Relaxed point defects in In7AlAs8 (F-43m)

Each is one defect in a periodic cell, named by the atoms that it adds and removes. Nearby atoms may have rearranged, and its site needn't be the most stable one. Unless it was free, the lattice is the bulk crystal's, which may come from another functional.

One interstitial Ni atom (Al8As64In56Ni), loosely relaxed in r2SCAN+rVV10:
129
Lattice="-12.0546 0 12.0546 0 12.0546 12.0546 -12.0546 12.0546 0" pbc="T T T"
In 0.001 0.002 0.003
As -1.506 1.505 1.515
As -4.526 4.523 1.504
As -7.536 7.534 1.511
As -10.542 10.544 1.497
In -3.016 6.03 3.015
In -12.054 9.05 3.015
In -9.042 12.054 3.013
As -4.519 1.51 4.519
As -1.508 4.52 4.524
As -10.544 7.536 4.519
As -7.534 10.546 4.525
As -7.465 4.589 4.594
As -4.58 7.475 4.584
As -13.484 10.624 4.581
As -10.608 13.5 4.572
In -6.025 0.003 6.026
In -9.029 3.012 6.029
In -12.028 6.025 6.043
Al -6.031 6.044 6.031
In -15.016 9.031 6.028
In -9.046 9.044 6.04
In -3.008 9.033 6.028
In -6.022 12.032 6.042
Al -12.059 12.077 6.026
In -9.021 15.024 6.031
In -15.074 15.072 6.04
As -7.527 1.502 7.546
As -10.537 4.511 7.548
As -4.595 4.592 7.467
As -7.478 7.475 7.479
As -1.506 7.523 7.546
As -16.569 10.536 7.514
As -4.517 10.533 7.547
As -10.624 10.623 7.46
As -13.504 13.505 7.477
As -10.538 16.568 7.514
As -13.553 7.511 7.551
As -7.512 13.551 7.554
In -12.052 9.053 9.038
In -9.051 12.044 9.042
In -15.079 12.062 9.038
In -18.072 15.073 9.047
In -12.065 15.08 9.04
In -15.073 18.064 9.05
In -9.041 6.034 9.052
In -6.042 9.041 9.054
As -10.543 1.503 10.548
As -16.577 7.54 10.543
As -4.525 7.533 10.55
As -13.569 10.554 10.549
As -10.552 13.571 10.544
As -7.537 16.58 10.549
As -7.534 4.524 10.556
As -13.492 4.581 10.621
As -10.618 7.481 10.604
As -1.501 10.544 10.552
As -19.509 10.613 10.613
As -7.473 10.625 10.616
As -16.63 13.515 10.623
As -4.571 13.499 10.611
As -13.5 16.643 10.631
As -10.602 19.524 10.606
Al -12.068 6.047 12.047
In -9.057 9.058 12.041
Al -6.033 12.08 12.047
In -15.065 3.014 12.054
In -9.052 3.026 12.064
In -18.083 6.034 12.052
In -6.045 6.045 12.062
In -15.077 9.046 12.062
In -3.03 9.051 12.06
Al -18.083 12.072 12.053
In -12.069 12.072 12.05
In -15.066 15.075 12.09
In -9.045 15.076 12.062
Al -12.054 18.099 12.053
As -10.636 4.596 13.478
As -13.509 7.477 13.5
As -16.65 10.619 13.493
As -4.597 10.634 13.478
As -19.54 13.502 13.496
As -7.479 13.507 13.5
As -10.619 16.649 13.492
As -13.501 19.544 13.495
As -7.557 7.554 13.559
As -10.567 10.562 13.556
As -13.564 13.561 13.59
As -16.608 16.61 13.591
In -9.072 6.03 15.049
In -6.032 9.071 15.047
In -12.047 3.022 15.066
In -18.073 9.042 15.068
In -12.069 9.047 15.069
In -15.065 12.02 15.079
In -9.046 12.06 15.066
In -18.094 15.001 15.094
In -12.024 15.066 15.075
In -6.037 15.071 15.072
In -14.988 18.097 15.096
In -9.039 18.068 15.071
In -15.074 24.096 15.068
Ni -17.484 17.512 15.747
As -10.557 7.544 16.572
As -7.541 10.558 16.576
As -16.562 13.529 16.593
As -10.598 13.498 16.645
As -13.523 16.563 16.597
As -19.563 16.676 16.637
As -16.665 19.577 16.632
As -13.49 10.609 16.656
In -12.055 6.03 18.08
Al -12.056 12.07 18.087
In -15.09 15.09 18.085
Al -18.059 18.076 18.081
In -21.094 21.094 18.087
As -10.616 10.614 19.517
As -13.51 13.508 19.52
As -16.645 16.642 19.542
As -19.523 19.518 19.512
In -15.06 12.059 21.094
In -18.062 15.074 21.114
In -12.066 15.061 21.099
In -21.09 18.088 21.079
In -15.073 18.059 21.113
In -24.095 21.095 21.094
In -18.092 21.091 21.078
In -21.094 24.089 21.098
In -21.085 21.095 24.094

One interstitial N atom (Al4As32In28N, charge -3), loosely relaxed in r2SCAN+rVV10:
65
Lattice="0 12.0546 0 -12.0546 0 0 0 0 12.0546" pbc="T T T"
In -8.988 2.964 0.035
Al -0.031 6.02 0.03
In 0 12.041 0
Al -6.048 12.053 0.01
In -2.968 8.984 0.055
As -4.513 4.524 1.329
As -10.605 4.562 1.394
As -4.568 10.607 1.395
As -7.344 1.517 1.498
As -1.509 1.507 1.509
As -1.544 7.326 1.546
As -7.539 7.535 1.533
As -10.553 10.54 1.522
In -8.999 0.064 2.95
In -11.981 2.99 3.005
In -9.134 6.032 3.005
In -0.055 8.985 2.969
In -6.035 9.133 3.005
In -3.001 11.991 3.002
In -5.796 3.269 3.252
In -3.274 5.814 3.275
As -4.515 1.345 4.517
As -1.328 4.523 4.512
As -10.558 7.592 4.536
As -7.593 10.577 4.519
As -10.609 1.386 4.585
As -7.677 4.578 4.563
N -4.578 4.579 4.577
As -4.59 7.695 4.596
As -1.393 10.608 4.57
Al -5.635 5.641 5.636
In -3.25 3.27 5.798
Al -0.009 -0.001 6.05
In -9.113 3.006 6.024
In -3.003 9.137 6.039
In -6.044 12.016 6.045
In -12.001 6.043 6.055
In -8.973 8.995 6.076
As -1.497 1.518 7.346
As -7.341 7.358 7.341
As -7.533 1.531 7.535
As -1.53 7.535 7.538
As -10.596 10.592 7.467
As -10.542 4.531 7.592
As -4.522 10.576 7.596
As -4.562 4.579 7.678
In -2.952 0.065 8.999
In -0.031 2.963 8.988
In -8.992 6.119 8.99
In -12.05 9.037 9.045
In -6.078 8.992 8.976
In -9.036 12.048 9.035
In -6.024 3.009 9.117
In -3.003 6.034 9.133
As -7.596 4.533 10.543
As -4.584 1.387 10.611
As -10.548 1.503 10.551
As -1.393 4.56 10.602
As -10.626 7.456 10.627
As -4.536 7.591 10.561
As -1.522 10.541 10.554
As -7.468 10.593 10.596
In -3.004 2.991 11.981
In -6.057 6.043 12.003
In -9.045 9.037 12.05

One interstitial N atom (Al4As32In28N, charge -1), loosely relaxed in r2SCAN+rVV10:
65
Lattice="0 12.0546 0 -12.0546 0 0 0 0 12.0546" pbc="T T T"
In -0.007 0.009 0.006
In -6.009 6.047 0.01
In -2.989 9.067 0.042
Al -12.016 6.017 0.051
As -7.53 1.312 1.291
As -1.536 1.507 1.505
As -4.537 4.518 1.531
As -10.57 4.585 1.459
As -1.448 7.449 1.462
As -7.52 7.554 1.524
As -10.566 10.519 1.49
As -4.558 10.648 1.457
In -6.111 2.867 2.821
In -0.018 3.03 2.983
In -9.012 6.025 3.045
In -0.015 9.028 3.02
In -6.001 9.078 3.015
In -9.066 12.044 2.992
In -3.029 0.036 3.077
In -3.05 6.053 3.063
As -7.704 4.184 4.376
As -10.753 1.328 4.528
As -4.556 1.587 4.518
As -1.497 4.543 4.525
As -10.532 7.557 4.537
As -7.526 10.585 4.516
As -4.575 7.536 4.617
As -1.467 10.585 4.585
N -6.396 4.528 5.523
In -6.025 0.051 6.026
In -9.236 2.863 5.988
In -3.067 3.103 6.043
In -12.049 6.053 6.041
In -9.014 9.072 6.042
In -3.012 9.066 6.048
Al -0.058 11.999 6.039
Al -5.815 6.047 6.184
As -1.468 1.459 7.427
As -7.551 1.556 7.517
As -10.547 4.52 7.531
As -7.436 7.488 7.451
As -10.585 10.638 7.477
As -4.522 10.585 7.542
As -1.484 7.567 7.566
As -4.372 4.677 7.664
In -8.996 0.018 9.041
In -3.005 0.045 9.046
In -0.014 3.004 9.011
In -5.992 3.087 8.965
In -9.003 6.045 9.014
In -6.022 9.029 9.022
In -12.003 9.063 9.051
In -2.846 6.054 9.216
As -10.561 1.498 10.529
As -7.51 4.538 10.539
As -1.503 10.557 10.545
As -4.616 1.458 10.588
As -10.604 7.444 10.614
As -4.49 7.566 10.58
As -7.46 10.572 10.58
As -1.35 4.538 10.705
In -9.048 3.026 12.011
In -3.048 3.016 12.047
In -9.034 9.027 12.036
Al -6.01 11.991 11.989

One interstitial N atom (Al4As32In28N, charge +1), loosely relaxed in r2SCAN+rVV10:
65
Lattice="0 12.0546 0 -12.0546 0 0 0 0 12.0546" pbc="T T T"
In -9.019 9.026 0.04
In -3.001 9.056 0.026
In -12.032 12.017 0.012
As -10.786 4.497 1.249
As -7.468 1.392 1.332
As -4.368 4.579 1.353
As -1.478 1.448 1.548
As -1.439 7.495 1.466
As -4.608 10.549 1.494
As -7.535 7.404 1.585
As -10.503 10.561 1.555
In -5.832 2.925 2.682
In -9.542 6.146 2.779
In -8.997 0.062 3.027
In -12.026 2.987 3.033
In -3.026 6.07 3.036
In -0.044 9.114 3.031
In -3.064 12.051 3.035
In -6.001 8.943 3.088
As -7.718 4.48 3.736
As -4.561 1.573 4.51
As -1.506 4.515 4.491
As -7.52 10.542 4.497
As -10.464 1.567 4.64
As -10.632 7.592 4.588
As -1.465 10.662 4.614
As -4.659 7.332 4.698
N -7.394 4.747 5.458
Al -11.996 0.044 6.029
In -6.032 0.009 5.994
In -2.993 3.026 6.026
In -0.077 6.029 6.038
In -8.981 9.039 6.037
In -3.04 9.015 6.022
In -8.894 3.2 6.211
Al -6.123 5.846 6.212
As -1.421 1.454 7.447
As -10.58 10.606 7.446
As -4.531 4.529 7.54
As -7.453 7.488 7.516
As -4.513 10.578 7.511
As -7.471 1.5 7.583
As -10.572 4.607 7.566
As -1.52 7.558 7.565
In -2.98 0.009 9.021
In -12.034 3.003 9.01
In -12.022 9.066 9.038
In -6.006 9.067 9.028
In -9.044 12.037 9.039
In -5.93 2.96 9.11
In -3.037 6.041 9.052
In -9.058 6.111 9.073
As -10.561 1.481 10.537
As -7.528 4.517 10.49
As -1.44 4.589 10.522
As -1.5 10.546 10.547
As -4.521 7.568 10.56
As -7.465 10.574 10.608
As -4.528 1.376 10.67
As -10.629 7.502 10.657
In -9.022 3.009 11.98
In -2.879 2.967 12.001
In -6.033 6.01 11.996
Al -0.101 6.049 11.983
Al -6.004 11.965 12.043

One interstitial N atom (Al4As32In28N, charge +3), loosely relaxed in r2SCAN+rVV10:
65
Lattice="0 12.0546 0 -12.0546 0 0 0 0 12.0546" pbc="T T T"
In -0.016 0.045 0.022
In -3.018 9.119 0.019
In -3.13 3.074 0.089
Al 0 6.119 0.054
As -7.472 1.532 1.42
As -10.609 4.645 1.423
As -4.581 10.697 1.433
As -1.506 1.597 1.507
As -4.532 4.69 1.524
As -7.525 7.642 1.483
As -1.435 7.572 1.464
As -10.549 10.568 1.49
In -9.009 0.025 2.94
In -5.97 3.086 2.945
In -9.074 6.143 2.929
In -3.006 0.055 3.003
In -12.037 3.103 2.996
In -5.981 9.112 3.001
In -2.955 6.135 3.067
In -0.01 9.092 3.068
As -4.506 1.586 4.513
As -7.382 4.78 4.451
As -7.511 10.622 4.497
As -10.622 1.478 4.558
As -1.405 4.607 4.576
As -10.534 7.548 4.566
As -4.571 7.55 4.601
As -1.431 10.707 4.595
In -8.571 2.804 5.517
In -5.974 0.032 6
In -3.009 3.13 5.989
Al -5.991 6.112 6.044
In -8.997 9.1 5.985
In -2.955 9.082 6.008
Al -12.015 0.011 6.056
In -11.935 6.034 6.18
As -1.439 1.528 7.443
As -7.508 7.497 7.445
As -4.578 4.643 7.451
As -10.607 10.611 7.453
As -4.516 10.566 7.524
As -7.521 1.572 7.552
As -10.54 3.137 7.611
As -1.463 7.572 7.558
N -10.663 4.872 7.687
In -9.169 6.076 8.947
In -5.991 3.112 9.044
In -3.088 6.146 8.996
In -6.082 9.09 9.045
In -9.054 12.032 8.982
In -3.061 0.036 9.065
In -0.004 9.106 9.068
In -0.558 2.834 9.563
As -10.5 1.606 10.501
As -7.582 4.613 10.457
As -4.54 7.636 10.55
As -4.61 1.512 10.616
As -10.651 7.495 10.593
As -1.509 10.62 10.55
As -7.492 10.691 10.596
As -1.634 4.787 10.755
In -6.075 6.123 12.002
In -9.044 9.078 11.988
Al -6.045 0.06 12.051
In -9.003 3.137 12.052

One interstitial N atom (Al4As32In28N, charge -2, atomic moments summing to 0.7 μB), loosely relaxed in r2SCAN+rVV10:
65
Lattice="0 12.0546 0 -12.0546 0 0 0 0 12.0546" pbc="T T T"
Al -6.041 0.007 0.008
In -8.99 2.984 0.019
Al -0.033 6.037 0.033
In -2.968 8.979 0.041
As -4.529 4.524 1.395
As -10.607 4.57 1.396
As -4.565 10.606 1.386
As -7.373 1.506 1.494
As -1.506 1.511 1.507
As -1.544 7.339 1.546
As -7.532 7.549 1.508
As -10.555 10.547 1.521
In -9.025 0.068 2.973
In -12.009 3.013 3.002
In -9.102 6.043 2.972
In -0.039 8.979 2.968
In -6.044 9.14 2.99
In -2.983 11.978 2.985
In -5.837 3.153 3.215
In -3.283 5.861 3.282
As -4.519 1.307 4.519
As -1.396 4.523 4.528
As -7.623 4.587 4.54
As -10.553 7.556 4.525
As -7.611 10.562 4.515
As -10.62 1.425 4.589
N -4.616 4.549 4.618
As -4.61 7.71 4.611
As -1.384 10.606 4.565
Al -5.663 5.682 5.665
In -3.213 3.153 5.839
Al -0.006 0.008 6.042
In -9.075 3.009 6.022
In -2.988 9.14 6.043
In -12.015 6.034 6.054
In -8.993 8.982 6.076
In -6.054 11.974 6.053
As -1.492 1.506 7.374
As -7.352 7.365 7.353
As -7.527 1.514 7.528
As -1.508 7.548 7.533
As -10.593 10.602 7.462
As -10.522 4.538 7.575
As -4.539 4.586 7.626
As -4.514 10.563 7.61
In -2.972 0.068 9.025
In -0.016 2.984 8.99
In -8.998 6.133 8.999
In -6.074 8.982 8.993
In -12.041 9.055 9.047
In -9.038 12.05 9.038
In -6.021 3.007 9.077
In -2.972 6.043 9.105
As -10.548 1.509 10.549
As -7.576 4.536 10.523
As -4.587 1.424 10.622
As -1.394 4.569 10.607
As -10.629 7.471 10.631
As -4.525 7.556 10.554
As -1.522 10.546 10.555
As -7.461 10.603 10.592
In -3.002 3.014 12.01
In -6.055 6.034 12.014
In -9.046 9.057 12.041
In 0.001 12.048 12.052

One interstitial N atom (Al4As32In28N, atomic moments summing to 0.6 μB), loosely relaxed in r2SCAN+rVV10:
65
Lattice="0 12.0546 0 -12.0546 0 0 0 0 12.0546" pbc="T T T"
In -0.003 0.005 0.002
Al -12.046 6.023 0.019
In -6.015 6.032 0.015
In -2.994 9.073 0.043
As -7.523 1.334 1.317
As -10.614 4.583 1.427
As -1.518 1.505 1.512
As -4.527 4.512 1.53
As -1.444 7.461 1.454
As -7.515 7.558 1.515
As -10.56 10.525 1.491
As -4.567 10.641 1.468
In -6.031 2.823 2.844
In -0.005 3.024 2.998
In -3.02 6.042 3.04
In -9.119 6.105 2.966
In -0.022 9.048 3.017
In -5.997 9.061 3.026
In -9.055 12.037 2.995
In -3.018 0.029 3.061
As -7.797 4.216 4.226
As -10.718 1.339 4.543
As -1.492 4.534 4.526
As -7.519 10.574 4.518
As -4.532 1.555 4.555
As -4.562 7.502 4.608
As -10.557 7.58 4.555
As -1.469 10.594 4.591
N -6.534 4.633 5.411
In -6.012 0.007 6.039
In -9.179 2.83 6.032
In -12.044 6.035 6.04
In -2.995 9.041 6.05
In -9.017 9.08 6.043
Al -0.05 12.009 6.047
In -3.031 3.088 6.061
Al -5.849 6.104 6.205
As -7.509 1.531 7.541
As -1.455 1.459 7.452
As -10.517 4.515 7.518
As -7.456 7.505 7.481
As -10.587 10.64 7.482
As -4.503 10.559 7.549
As -4.416 4.67 7.634
As -1.468 7.553 7.566
In -3 0.034 9.049
In -12.047 3.01 9.017
In -5.971 3.065 9.017
In -9.012 6.042 9.034
In -6.006 9.032 9.045
In -9.007 0.015 9.051
In -12.002 9.063 9.055
In -2.885 6.066 9.184
As -10.55 1.505 10.543
As -7.51 4.532 10.543
As -1.5 10.553 10.546
As -4.598 1.442 10.609
As -10.604 7.45 10.618
As -4.496 7.559 10.599
As -7.46 10.58 10.583
As -1.378 4.547 10.665
In -9.043 3.032 12.023
In -3.026 3.011 12.048
In -9.032 9.034 12.034
Al -6.014 11.994 12.006

One interstitial N atom (Al4As32In28N, charge +2, atomic moments summing to 0.6 μB), loosely relaxed in r2SCAN+rVV10:
65
Lattice="0 12.0546 0 -12.0546 0 0 0 0 12.0546" pbc="T T T"
In -9.046 9.067 0.005
In -3.009 9.051 0.013
In -12.045 12.027 0.01
As -7.476 1.387 1.338
As -10.765 4.515 1.282
As -4.405 4.578 1.377
As -7.53 7.464 1.547
As -1.454 7.495 1.467
As -4.599 10.553 1.49
As -1.48 1.465 1.562
As -10.517 10.571 1.565
In -5.779 2.832 2.68
In -9.506 6.221 2.733
In -9.002 0.06 3.039
In -12.02 2.994 3.045
In -3.028 6.064 3.037
In -0.05 9.104 3.023
In -3.034 12.023 3.029
In -5.996 8.96 3.082
As -7.685 4.467 3.714
As -4.53 1.532 4.532
As -1.512 4.516 4.497
As -7.522 10.538 4.503
As -10.472 1.561 4.649
As -10.62 7.583 4.586
As -1.457 10.641 4.628
As -4.667 7.334 4.686
N -7.388 4.729 5.437
Al -11.999 0.042 6.036
In -2.992 3.032 6.038
In -0.067 6.019 6.034
In -8.992 9.047 6.042
In -3.048 8.998 6.019
In -6.035 12.044 6.003
In -8.897 3.174 6.21
Al -6.139 5.866 6.203
As -1.42 1.459 7.454
As -4.552 4.54 7.53
As -7.466 7.49 7.517
As -10.586 10.609 7.455
As -4.504 10.568 7.519
As -7.461 1.493 7.589
As -10.563 4.606 7.573
As -1.515 7.551 7.559
In -2.975 0.009 9.017
In -12.038 3.006 9.02
In -3.035 6.041 9.037
In -12.028 9.064 9.032
In -6.009 9.066 9.021
In -9.051 12.043 9.038
In -5.929 2.964 9.106
In -9.059 6.113 9.077
As -10.563 1.485 10.549
As -7.534 4.511 10.493
As -1.449 4.598 10.542
As -4.525 7.56 10.552
As -1.501 10.545 10.552
As -7.456 10.587 10.603
As -4.528 1.378 10.668
As -10.636 7.504 10.66
In -9.027 3.015 11.989
In -2.893 2.964 12.002
In -6.047 6.015 11.983
Al -0.1 6.056 11.995
Al -5.997 11.967 12.042
